Relaxed structures from a DFT study of an adlayer of Al(CH3) on Al-terminated Al3Ta(110)

They can include metastable forms and reference structures, such as a clean host or a free molecule. Learned potentials proposed many of the starting structures, and made any amorphous part.

A slab (Al82C16H48Ta18), relaxed in rev-vdW-DF2 with the first 48 atoms held:
164
Lattice="10.8783 0 0 -2.7196 12.8247 0 0 0 27.5" pbc="T T F"
Al 1.36 2.138 6
Al 4.079 2.138 6
Al 6.799 2.138 6
Al 9.518 2.138 6
Al -1.36 6.412 6
Al 1.36 6.412 6
Al 4.079 6.412 6
Al 6.799 6.412 6
Al -1.36 10.687 6
Al 1.36 10.687 6
Al 4.079 10.687 6
Al 6.799 10.687 6
Al 0 0 7.36
Ta 2.72 0 7.36
Al 5.439 0 7.36
Ta 8.159 0 7.36
Ta 0 4.275 7.36
Al 2.72 4.275 7.36
Ta 5.439 4.275 7.36
Al 8.159 4.275 7.36
Al 0 8.55 7.36
Ta 2.72 8.55 7.36
Al 5.439 8.55 7.36
Ta 8.159 8.55 7.36
Al 1.36 2.138 8.72
Al 4.079 2.138 8.72
Al 6.799 2.138 8.72
Al 9.518 2.138 8.72
Al -1.36 6.412 8.72
Al 1.36 6.412 8.72
Al 4.079 6.412 8.72
Al 6.799 6.412 8.72
Al -1.36 10.687 8.72
Al 1.36 10.687 8.72
Al 4.079 10.687 8.72
Al 6.799 10.687 8.72
Ta 0 0 10.079
Al 2.72 0 10.079
Ta 5.439 0 10.079
Al 8.159 0 10.079
Al 0 4.275 10.079
Ta 2.72 4.275 10.079
Al 5.439 4.275 10.079
Ta 8.159 4.275 10.079
Ta 0 8.55 10.079
Al 2.72 8.55 10.079
Ta 5.439 8.55 10.079
Al 8.159 8.55 10.079
Al 1.358 2.146 11.373
Al 4.093 2.146 11.404
Al 9.512 2.138 11.425
Al 1.358 6.414 11.427
Al 4.081 6.417 11.444
Al 9.504 6.409 11.434
Al -1.363 10.68 11.388
Al 1.372 10.678 11.404
Al 6.795 10.689 11.417
Al 6.803 2.142 11.479
Al 6.789 6.415 11.479
Al 4.087 10.685 11.482
Ta 8.207 0.01 12.746
Ta 0.011 12.821 12.739
Ta -0.016 4.271 12.773
Ta 5.409 4.295 12.763
Ta 2.71 8.544 12.774
Ta 8.162 8.544 12.769
Al 0.005 0.026 12.862
Al 2.713 4.262 12.894
Al -0.002 8.555 12.931
Al 8.106 4.285 12.977
Al 5.431 8.546 13.012
Al 2.785 12.812 12.967
Al 1.376 2.096 14.019
Al -1.305 10.783 14.048
Al 4.058 2.03 14.053
Al 9.509 2.232 14.134
Al 1.306 6.372 14.142
Al 6.861 10.61 14.071
Al 1.389 10.765 14.077
Al 6.771 2.148 14.249
Al 9.479 6.372 14.165
Al 4.029 6.49 14.187
Al 6.758 6.379 14.312
Al 4.12 10.722 14.262
Al 4.614 4.158 15.308
Al 6.418 12.817 15.307
Al 2.096 8.645 15.382
Al 8.797 8.669 15.378
Al 2.599 0.056 15.537
Al 0.379 4.13 15.471
H 2.379 12.645 15.93
H 8.908 4.417 16.367
Al 0.026 10.032 16.433
Al 0.259 1.389 16.498
Al 2.644 2.786 16.469
Al 2.47 5.424 16.462
Al 0.015 7.341 16.471
H 6.972 9.443 16.512
Al -2.378 11.594 16.512
C 4.318 0.16 16.64
Al 7.867 1.972 16.63
H 3.409 7.596 16.692
Al 3.133 10.693 16.749
H 5.272 11.668 16.662
H 5.545 3.098 16.829
Al 5.289 6.207 16.77
Al 8.095 6.56 16.751
C 9.872 4.245 16.891
H 4.655 1.138 17.003
C 7.512 8.619 17.022
C 5.271 12.717 17.03
C 5.712 4.16 17.106
H 6.804 4.25 17.148
C 3.28 8.62 17.107
H 6.919 0.092 17.213
H 4.332 8.899 17.306
H -0.783 5.095 17.548
H 6.663 8.07 17.453
H 1.524 12.337 17.525
H 9.747 3.399 17.573
H 8.067 9.026 17.873
H 5.783 12.704 17.995
H 5.309 4.216 18.126
H 2.761 8.49 18.063
C 3.091 2.318 18.387
C 0.093 10.502 18.394
H 6.835 10.824 18.375
C 7.838 11.275 18.398
C 0.125 1.706 18.484
C 2.41 5.441 18.473
C -0.006 7.345 18.486
H 2.925 1.249 18.577
C 7.551 2.304 18.591
H 4.152 2.522 18.596
H -0.135 11.562 18.587
H 1.519 4.854 18.749
C 8.062 6.06 18.704
C 5.15 6.848 18.696
C 3.473 11.038 18.703
H 6.481 2.111 18.79
H 0.367 2.74 18.763
H -0.913 7.848 18.845
H 0.849 7.934 18.847
H 1.084 10.291 18.812
H 9.997 1.488 18.859
H 3.28 4.935 18.907
H 2.319 6.423 18.944
H 4.128 7.142 18.933
H 4.541 10.837 18.898
H 7.759 12.227 18.935
H 0.828 1.046 19.007
H 7.776 3.315 18.951
H 7.285 5.332 18.955
H 9.009 5.634 19.046
H 0.043 6.365 18.971
H 5.791 7.69 18.991
H -0.619 9.895 18.961
H 8.475 10.625 19.008
H 3.268 12.063 19.045
H 2.496 2.886 19.108
H 8.11 1.596 19.22
H 7.868 6.959 19.308
H 5.408 6.013 19.364
H 2.91 10.351 19.353

A slab (Al82C16H48Ta18), relaxed in rev-vdW-DF2 with the first 48 atoms held:
164
Lattice="10.8783 0 0 -2.7196 12.8247 0 0 0 27.5" pbc="T T F"
Al 1.36 2.138 6
Al 4.079 2.138 6
Al 6.799 2.138 6
Al 9.518 2.138 6
Al -1.36 6.412 6
Al 1.36 6.412 6
Al 4.079 6.412 6
Al 6.799 6.412 6
Al -1.36 10.687 6
Al 1.36 10.687 6
Al 4.079 10.687 6
Al 6.799 10.687 6
Al 0 0 7.36
Ta 2.72 0 7.36
Al 5.439 0 7.36
Ta 8.159 0 7.36
Ta 0 4.275 7.36
Al 2.72 4.275 7.36
Ta 5.439 4.275 7.36
Al 8.159 4.275 7.36
Al 0 8.55 7.36
Ta 2.72 8.55 7.36
Al 5.439 8.55 7.36
Ta 8.159 8.55 7.36
Al 1.36 2.138 8.72
Al 4.079 2.138 8.72
Al 6.799 2.138 8.72
Al 9.518 2.138 8.72
Al -1.36 6.412 8.72
Al 1.36 6.412 8.72
Al 4.079 6.412 8.72
Al 6.799 6.412 8.72
Al -1.36 10.687 8.72
Al 1.36 10.687 8.72
Al 4.079 10.687 8.72
Al 6.799 10.687 8.72
Ta 0 0 10.079
Al 2.72 0 10.079
Ta 5.439 0 10.079
Al 8.159 0 10.079
Al 0 4.275 10.079
Ta 2.72 4.275 10.079
Al 5.439 4.275 10.079
Ta 8.159 4.275 10.079
Ta 0 8.55 10.079
Al 2.72 8.55 10.079
Ta 5.439 8.55 10.079
Al 8.159 8.55 10.079
Al 1.353 2.144 11.402
Al 4.084 2.15 11.399
Al 9.514 2.134 11.439
Al 1.359 6.411 11.414
Al 4.087 6.413 11.438
Al 9.507 6.407 11.429
Al -1.368 10.679 11.382
Al 1.364 10.687 11.414
Al 4.091 10.687 11.374
Al 6.8 2.142 11.481
Al 6.8 6.408 11.473
Al 6.803 10.682 11.457
Ta 2.726 0.001 12.72
Ta -0.02 4.277 12.764
Ta 5.407 4.295 12.765
Ta 8.18 8.534 12.786
Ta 2.751 8.553 12.761
Ta 5.46 12.814 12.814
Al 2.696 4.281 12.909
Al 0.025 8.542 12.903
Al 5.465 0.025 12.975
Al 10.868 0.004 12.952
Al 8.114 4.251 12.966
Al 5.473 8.515 12.956
Al 4.03 2.08 14.036
Al 4.119 10.694 13.962
Al -1.283 10.761 14.007
Al 1.338 2.05 14.089
Al 1.341 6.431 14.122
Al 1.392 10.72 14.071
Al 9.5 2.197 14.173
Al 9.524 6.314 14.155
Al 4.041 6.516 14.183
Al 6.884 10.541 14.214
Al 6.755 2.16 14.263
Al 6.794 6.389 14.297
Al 4.627 4.2 15.317
Al -1.786 8.578 15.333
Al 0.444 4.184 15.445
Al 2.406 8.687 15.479
Al 6.22 12.742 15.46
Al 0.163 12.809 15.486
H 2.629 12.642 15.864
Al -2.193 11.867 16.244
H 8.963 4.391 16.328
Al 2.621 2.848 16.423
Al 0.229 10.075 16.412
Al 0.035 1.55 16.536
Al 2.522 5.549 16.479
Al 0.248 7.398 16.525
H 6.714 8.737 16.507
C 4.57 0.141 16.577
Al 7.837 2.031 16.645
Al 5.306 6.372 16.656
H 4.662 9.26 16.709
Al 8.161 6.5 16.762
H 4.55 11.774 16.773
H 4.811 1.162 16.9
H 5.496 3.22 16.906
C 9.931 4.301 16.868
C 3.583 9.377 16.918
C 7.679 8.602 17.021
H 8.354 9.485 17.006
H 3.354 10.45 17.017
C 5.683 4.295 17.12
C 4.921 12.747 17.133
H 6.775 4.352 17.185
H 6.679 0.386 17.42
H -0.736 5.226 17.42
Al 6.691 10.675 17.505
H 1.888 12.311 17.456
H 9.816 3.545 17.648
H 3.369 8.929 17.895
H 5.256 4.416 18.124
H 7.59 8.312 18.074
H 5.455 12.615 18.085
C 3.079 2.286 18.303
H -1.46 11.893 18.331
H 2.946 1.204 18.443
C 0.559 10.467 18.372
C 8.438 11.405 18.435
C 0.059 1.715 18.549
H 4.133 2.51 18.521
C 2.493 5.481 18.494
C 5.154 7.077 18.526
C 0.043 7.339 18.528
C 7.609 2.429 18.604
H 1.594 10.161 18.593
H 0.477 11.534 18.623
C 8.088 5.997 18.73
H 4.148 7.45 18.729
H 6.533 2.342 18.837
H 1.601 4.902 18.779
H -0.855 7.891 18.838
H 5.846 7.884 18.776
H 0.192 2.753 18.887
H 3.367 4.947 18.888
H 0.909 7.87 18.946
H 0.873 1.13 18.988
H 9.995 1.349 18.979
H 2.468 2.809 19.047
H 7.941 3.413 18.95
H 7.215 5.389 18.99
H 0.007 6.349 18.995
H 2.438 6.453 18.993
H 8.653 10.467 18.97
H 8.971 5.441 19.064
H -0.094 9.912 19.055
H 7.874 12.068 19.105
H 8.116 1.673 19.219
H 5.342 6.258 19.233
H 4.716 10.085 19.178
C 5.76 10.411 19.242
H 8.03 6.9 19.359
H 5.784 11.367 19.791
H 6.312 9.684 19.859

A slab (Al83C17H51Ta18), relaxed in rev-vdW-DF2 with the first 48 atoms held:
169
Lattice="10.8783 0 0 -2.7196 12.8247 0 0 0 27.5" pbc="T T F"
Al 1.36 2.138 6
Al 4.079 2.138 6
Al 6.799 2.138 6
Al 9.518 2.138 6
Al -1.36 6.412 6
Al 1.36 6.412 6
Al 4.079 6.412 6
Al 6.799 6.412 6
Al -1.36 10.687 6
Al 1.36 10.687 6
Al 4.079 10.687 6
Al 6.799 10.687 6
Al 0 0 7.36
Ta 2.72 0 7.36
Al 5.439 0 7.36
Ta 8.159 0 7.36
Ta 0 4.275 7.36
Al 2.72 4.275 7.36
Ta 5.439 4.275 7.36
Al 8.159 4.275 7.36
Al 0 8.55 7.36
Ta 2.72 8.55 7.36
Al 5.439 8.55 7.36
Ta 8.159 8.55 7.36
Al 1.36 2.138 8.72
Al 4.079 2.138 8.72
Al 6.799 2.138 8.72
Al 9.518 2.138 8.72
Al -1.36 6.412 8.72
Al 1.36 6.412 8.72
Al 4.079 6.412 8.72
Al 6.799 6.412 8.72
Al -1.36 10.687 8.72
Al 1.36 10.687 8.72
Al 4.079 10.687 8.72
Al 6.799 10.687 8.72
Ta 0 0 10.079
Al 2.72 0 10.079
Ta 5.439 0 10.079
Al 8.159 0 10.079
Al 0 4.275 10.079
Ta 2.72 4.275 10.079
Al 5.439 4.275 10.079
Ta 8.159 4.275 10.079
Ta 0 8.55 10.079
Al 2.72 8.55 10.079
Ta 5.439 8.55 10.079
Al 8.159 8.55 10.079
Al 1.36 2.141 11.374
Al 4.091 2.147 11.395
Al 9.513 2.132 11.418
Al 1.357 6.422 11.405
Al 4.082 6.417 11.449
Al 9.505 6.419 11.422
Al -1.367 10.675 11.404
Al 1.372 10.681 11.405
Al 6.791 10.681 11.447
Al 6.804 2.14 11.48
Al 6.789 6.416 11.475
Al 4.091 10.682 11.464
Ta -0.009 4.281 12.749
Ta 0.007 12.815 12.732
Ta 5.413 4.303 12.757
Ta 8.15 8.541 12.787
Ta 2.717 8.554 12.788
Ta 5.472 12.803 12.792
Al 0.002 0.017 12.894
Al 2.718 4.277 12.888
Al 8.111 4.285 12.95
Al -0.006 8.55 12.92
Al 5.484 0.002 12.98
Al 5.437 8.532 12.955
Al 1.372 2.104 14.016
Al 4.052 2.058 14.02
Al 9.523 2.261 14.1
Al 9.507 6.33 14.138
Al 1.325 6.364 14.087
Al -1.333 10.766 14.078
Al 1.354 10.758 14.081
Al 6.777 2.169 14.241
Al 4.033 6.526 14.225
Al 6.831 10.576 14.188
Al 4.05 10.672 14.239
Al 6.786 6.397 14.32
Al 9.111 0.083 15.344
Al 4.598 4.185 15.292
Al 0.41 4.152 15.439
Al 2.076 8.581 15.378
Al 8.849 8.551 15.351
Al 2.544 0.095 15.484
H 2.323 12.63 15.88
H 8.894 4.399 16.203
Al 2.635 2.818 16.443
Al 0.041 7.238 16.417
Al -0.018 9.966 16.415
H 4.573 12.026 16.391
C 4.28 0.311 16.512
Al 0.208 1.469 16.498
Al 2.492 5.447 16.452
Al -2.372 11.707 16.511
Al 7.901 2.138 16.609
Al 5.521 10.302 16.573
H 4.697 1.31 16.69
H 5.727 3.175 16.678
Al 5.334 6.263 16.718
C 9.829 4.25 16.788
Al 8.155 6.433 16.783
H 7.676 9.521 16.809
C 7.78 0.063 16.941
Al 2.687 10.724 16.868
H 4.138 8.35 16.981
C 5.633 4.2 17.109
C 7.869 8.493 17.185
C 3.077 8.58 17.172
H 6.811 0.481 17.278
H 6.672 4.404 17.397
H -0.858 5.11 17.439
H 2.593 7.615 17.407
H 9.686 3.431 17.498
H 6.869 8.184 17.518
H 1.457 12.679 17.499
H 5.58 12.571 17.85
H 5.041 4.084 18.023
H 8.502 8.635 18.068
H 3.019 9.056 18.164
C 3.068 2.247 18.339
C 0.05 7.134 18.432
C 0.044 10.202 18.416
H 2.81 1.191 18.496
C 0.09 1.872 18.471
H 4.147 2.342 18.531
C 2.508 5.38 18.474
C 8.254 11.597 18.506
C 7.604 2.404 18.589
C 5.551 10.095 18.586
H 0.326 2.922 18.693
C 5.216 6.797 18.671
H 0.043 11.256 18.713
H 6.521 2.305 18.781
H 1.623 4.79 18.758
H 3.386 4.836 18.84
C 8.105 5.936 18.755
H 0.937 7.661 18.804
C 2.807 11.397 18.787
H 7.354 12.143 18.815
H 9.963 1.665 18.854
H 0.076 6.125 18.853
H 4.257 7.258 18.918
H -0.817 7.645 18.864
H -0.842 9.736 18.861
H 0.914 9.72 18.877
H 6.505 9.68 18.918
H 8.203 10.595 18.941
H 3.604 12.141 18.916
H 0.784 1.249 19.04
H 7.93 3.353 19.027
H 7.254 5.316 19.049
H 2.461 6.326 19.02
H 5.998 7.466 19.041
H 4.772 9.427 18.96
H -1.771 12.107 18.969
H 2.537 2.837 19.092
H 9.007 5.406 19.081
H 5.426 11.055 19.099
H 1.882 11.877 19.128
H 8.085 1.595 19.161
H 5.291 5.874 19.263
H 8.038 6.855 19.356
H 3.013 10.588 19.505

A slab (Al83C17H51Ta18), relaxed in rev-vdW-DF2 with the first 48 atoms held:
169
Lattice="10.8783 0 0 -2.7196 12.8247 0 0 0 27.5" pbc="T T F"
Al 1.36 2.138 6
Al 4.079 2.138 6
Al 6.799 2.138 6
Al 9.518 2.138 6
Al -1.36 6.412 6
Al 1.36 6.412 6
Al 4.079 6.412 6
Al 6.799 6.412 6
Al -1.36 10.687 6
Al 1.36 10.687 6
Al 4.079 10.687 6
Al 6.799 10.687 6
Al 0 0 7.36
Ta 2.72 0 7.36
Al 5.439 0 7.36
Ta 8.159 0 7.36
Ta 0 4.275 7.36
Al 2.72 4.275 7.36
Ta 5.439 4.275 7.36
Al 8.159 4.275 7.36
Al 0 8.55 7.36
Ta 2.72 8.55 7.36
Al 5.439 8.55 7.36
Ta 8.159 8.55 7.36
Al 1.36 2.138 8.72
Al 4.079 2.138 8.72
Al 6.799 2.138 8.72
Al 9.518 2.138 8.72
Al -1.36 6.412 8.72
Al 1.36 6.412 8.72
Al 4.079 6.412 8.72
Al 6.799 6.412 8.72
Al -1.36 10.687 8.72
Al 1.36 10.687 8.72
Al 4.079 10.687 8.72
Al 6.799 10.687 8.72
Ta 0 0 10.079
Al 2.72 0 10.079
Ta 5.439 0 10.079
Al 8.159 0 10.079
Al 0 4.275 10.079
Ta 2.72 4.275 10.079
Al 5.439 4.275 10.079
Ta 8.159 4.275 10.079
Ta 0 8.55 10.079
Al 2.72 8.55 10.079
Ta 5.439 8.55 10.079
Al 8.159 8.55 10.079
Al 1.359 2.137 11.423
Al 4.087 2.138 11.409
Al 9.505 2.143 11.435
Al 1.359 6.401 11.374
Al 4.087 6.408 11.418
Al 9.507 6.401 11.435
Al -1.356 10.682 11.391
Al 1.365 10.688 11.423
Al 4.084 10.702 11.439
Al 6.797 2.149 11.465
Al 6.796 6.408 11.479
Al 6.802 10.694 11.457
Ta 8.166 0.05 12.727
Ta -0.013 4.263 12.763
Ta 5.414 4.276 12.804
Ta 8.197 8.508 12.774
Ta 2.724 8.555 12.751
Ta -0.003 12.816 12.769
Al 5.467 0.02 12.948
Al 2.713 4.266 12.906
Al 0.022 8.533 12.905
Al 8.133 12.82 12.898
Al 8.112 4.258 12.961
Al 5.452 8.557 12.964
Al 1.368 6.404 14.005
Al -1.316 10.67 14.041
Al 1.371 2.105 14.139
Al 4.071 2.079 14.095
Al 4.084 6.509 14.108
Al 1.448 10.754 14.136
Al 4.137 10.786 14.121
Al 9.514 2.245 14.182
Al 9.535 6.231 14.176
Al 6.839 10.482 14.191
Al 6.776 2.135 14.292
Al 6.813 6.403 14.309
Al -1.797 8.493 15.311
Al 6.202 12.717 15.252
Al 0.544 4.303 15.388
Al 4.777 4.323 15.381
Al 2.376 8.502 15.392
Al -0.594 12.686 15.447
H 4.731 8.564 15.857
H 4.461 0.052 16.087
Al 2.683 3.059 16.417
Al 2.683 5.73 16.388
Al 0.168 9.914 16.431
Al 8.11 11.423 16.428
Al 0.081 1.24 16.483
Al 0.259 7.256 16.498
H 6.972 8.896 16.615
H 3.905 12.64 16.608
Al 5.274 1.813 16.723
Al 8.21 1.971 16.714
Al 8.321 6.391 16.74
C 4.119 8.979 16.677
Al 2.89 10.676 16.658
C 3.587 0.02 16.784
H 6.442 3.658 16.784
Al 5.471 6.504 16.774
H 5.375 11.672 16.871
C 4.96 12.7 16.936
H 9.408 4.219 16.978
C 7.906 8.463 16.997
C -0.376 4.229 17.117
C 5.775 4.446 17.219
H 4.803 9.674 17.199
H 3.378 0.964 17.306
H 8.566 9.284 17.33
H 3.859 8.234 17.437
H 1.055 12.127 17.584
H -0.122 3.342 17.706
H 6.556 4.956 17.804
H -0.122 5.077 17.76
H 7.724 0.065 18.014
H 5.088 4.029 17.965
H 7.678 8.036 17.979
H 6.583 10.237 18.216
C -0.268 10.419 18.349
C 7.341 11.031 18.277
C 2.655 2.857 18.426
C 2.708 5.902 18.395
H -0.649 11.446 18.438
C 0.154 1.163 18.51
C 0.118 7.394 18.51
C 8.255 2.545 18.645
C 5.412 1.501 18.717
C 8.373 5.882 18.73
H 2.651 6.938 18.747
C 5.5 7.176 18.695
C 3.008 10.83 18.655
H 6.842 11.914 18.685
H 0.936 0.44 18.794
H 2.58 1.843 18.829
H 1.78 3.41 18.786
H 1.842 5.37 18.803
H 3.602 5.442 18.83
H -0.835 7.836 18.813
H 0.911 8.084 18.833
H 6.092 8.09 18.843
H -1.015 9.755 18.796
H 10.089 0.782 18.906
H 9.173 3.065 18.925
H 7.417 3.195 18.91
H 3.529 3.329 18.89
H 4.063 10.978 18.942
H 6.218 0.812 18.986
H 0.359 2.094 19.043
H 9.331 5.437 19.009
H 0.624 10.339 18.982
H 8.081 10.717 19.025
H 4.482 1.052 19.083
H 7.618 5.182 19.103
H 0.24 6.468 19.079
H 4.499 7.419 19.063
H 2.708 9.852 19.07
H 2.416 11.603 19.159
H 8.174 1.654 19.286
H 5.574 2.423 19.29
H 8.256 6.796 19.332
H 5.898 6.409 19.375

A slab (Al83C17H51Ta18), relaxed in rev-vdW-DF2 with the first 48 atoms held:
169
Lattice="10.8783 0 0 -2.7196 12.8247 0 0 0 27.5" pbc="T T F"
Al 1.36 2.138 6
Al 4.079 2.138 6
Al 6.799 2.138 6
Al 9.518 2.138 6
Al -1.36 6.412 6
Al 1.36 6.412 6
Al 4.079 6.412 6
Al 6.799 6.412 6
Al -1.36 10.687 6
Al 1.36 10.687 6
Al 4.079 10.687 6
Al 6.799 10.687 6
Al 0 0 7.36
Ta 2.72 0 7.36
Al 5.439 0 7.36
Ta 8.159 0 7.36
Ta 0 4.275 7.36
Al 2.72 4.275 7.36
Ta 5.439 4.275 7.36
Al 8.159 4.275 7.36
Al 0 8.55 7.36
Ta 2.72 8.55 7.36
Al 5.439 8.55 7.36
Ta 8.159 8.55 7.36
Al 1.36 2.138 8.72
Al 4.079 2.138 8.72
Al 6.799 2.138 8.72
Al 9.518 2.138 8.72
Al -1.36 6.412 8.72
Al 1.36 6.412 8.72
Al 4.079 6.412 8.72
Al 6.799 6.412 8.72
Al -1.36 10.687 8.72
Al 1.36 10.687 8.72
Al 4.079 10.687 8.72
Al 6.799 10.687 8.72
Ta 0 0 10.079
Al 2.72 0 10.079
Ta 5.439 0 10.079
Al 8.159 0 10.079
Al 0 4.275 10.079
Ta 2.72 4.275 10.079
Al 5.439 4.275 10.079
Ta 8.159 4.275 10.079
Ta 0 8.55 10.079
Al 2.72 8.55 10.079
Ta 5.439 8.55 10.079
Al 8.159 8.55 10.079
Al 1.359 2.136 11.389
Al 9.513 2.128 11.369
Al 4.082 2.151 11.388
Al 1.359 6.429 11.398
Al 9.503 6.413 11.421
Al -1.36 10.671 11.391
Al 1.374 10.685 11.418
Al 6.797 10.68 11.449
Al 6.798 2.139 11.486
Al 4.084 6.421 11.45
Al 6.788 6.408 11.473
Al 4.092 10.69 11.472
Ta -0.021 4.278 12.781
Ta 5.387 4.304 12.788
Ta 8.163 8.539 12.786
Ta 2.721 8.562 12.795
Ta 0.013 12.823 12.752
Ta 5.486 12.797 12.783
Al 2.694 4.288 12.851
Al 0.003 8.547 12.925
Al 5.446 8.555 12.924
Al -2.698 12.816 12.857
Al 5.499 0.011 12.988
Al 8.091 4.253 12.977
Al 4.082 2.076 13.993
Al 9.538 2.164 13.952
Al 1.367 2.153 14.058
Al 9.497 6.328 14.122
Al 1.313 6.355 14.068
Al -1.3 10.762 14.05
Al 1.387 10.761 14.116
Al 4.037 6.623 14.217
Al 6.851 10.501 14.219
Al 6.795 2.129 14.298
Al 6.786 6.385 14.289
Al 4.093 10.71 14.288
Al 4.235 4.314 15.255
Al 8.896 8.58 15.342
Al 6.524 12.803 15.277
Al 2.063 8.537 15.387
Al 2.598 0.113 15.501
Al 0.034 4.181 15.562
H 8.395 4.19 15.976
H 2.376 12.814 15.964
H 9.23 2.618 16.444
Al 0.316 1.331 16.467
Al 2.471 2.822 16.528
H 5.366 3.236 16.537
Al 0.02 7.142 16.455
Al 0.014 9.946 16.453
Al -2.272 11.591 16.515
C 4.284 0.451 16.567
C 9.149 3.704 16.624
Al 2.173 5.407 16.586
Al 5.277 6.335 16.642
H 7.018 0.286 16.691
H 4.624 1.479 16.748
Al 8.128 6.432 16.707
H 7.516 9.408 16.708
Al 5.536 10.726 16.671
Al 2.748 10.753 16.79
Al 7.2 2.428 16.88
C 5.437 4.234 17.029
H 4.201 8.515 17.003
C 5.301 12.81 17.033
H 8.714 0.846 17.155
H 6.51 4.462 17.179
C 7.875 8.455 17.157
C 3.119 8.627 17.153
H 2.72 7.607 17.301
H 6.92 8.091 17.56
H 1.477 12.82 17.555
H 9.182 3.985 17.673
H 4.966 4.126 18.009
H 8.526 8.716 18
H 5.228 12.495 18.081
H 2.948 9.035 18.162
C -0.121 1.924 18.361
C 2.898 2.291 18.433
H 0.071 2.998 18.5
C 0.005 7.115 18.469
C 0.044 10.164 18.455
C 8.281 11.624 18.504
H 2.701 1.219 18.584
H 9.712 1.74 18.648
C 2.467 5.419 18.584
C 8.143 5.792 18.626
C 5.247 6.784 18.623
C 5.612 10.109 18.606
H 3.959 2.46 18.67
H 0.023 11.219 18.748
C 2.817 11.427 18.709
C 6.938 2.227 18.844
H 7.362 12.16 18.77
H 3.51 12.268 18.831
H 3.379 4.893 18.881
H 7.361 5.067 18.877
H 9.099 5.351 18.928
H 0.026 6.097 18.868
H 4.285 7.213 18.916
H -0.88 7.612 18.879
H 0.882 7.644 18.858
H 4.838 9.391 18.884
H -0.827 9.681 18.912
H 0.933 9.705 18.903
H 6.57 9.659 18.875
H -1.761 12.186 18.941
H 6.017 1.649 19.024
H 1.618 4.85 18.991
H 6.014 7.47 18.993
H 8.254 10.647 18.996
H 0.503 1.379 19.076
H 2.468 6.395 19.08
H 1.847 11.785 19.071
H 2.3 2.849 19.16
H 5.37 5.852 19.193
H 7.757 1.69 19.346
H 7.982 6.663 19.278
H 5.486 10.981 19.264
H 6.821 3.189 19.363
H 3.138 10.641 19.409
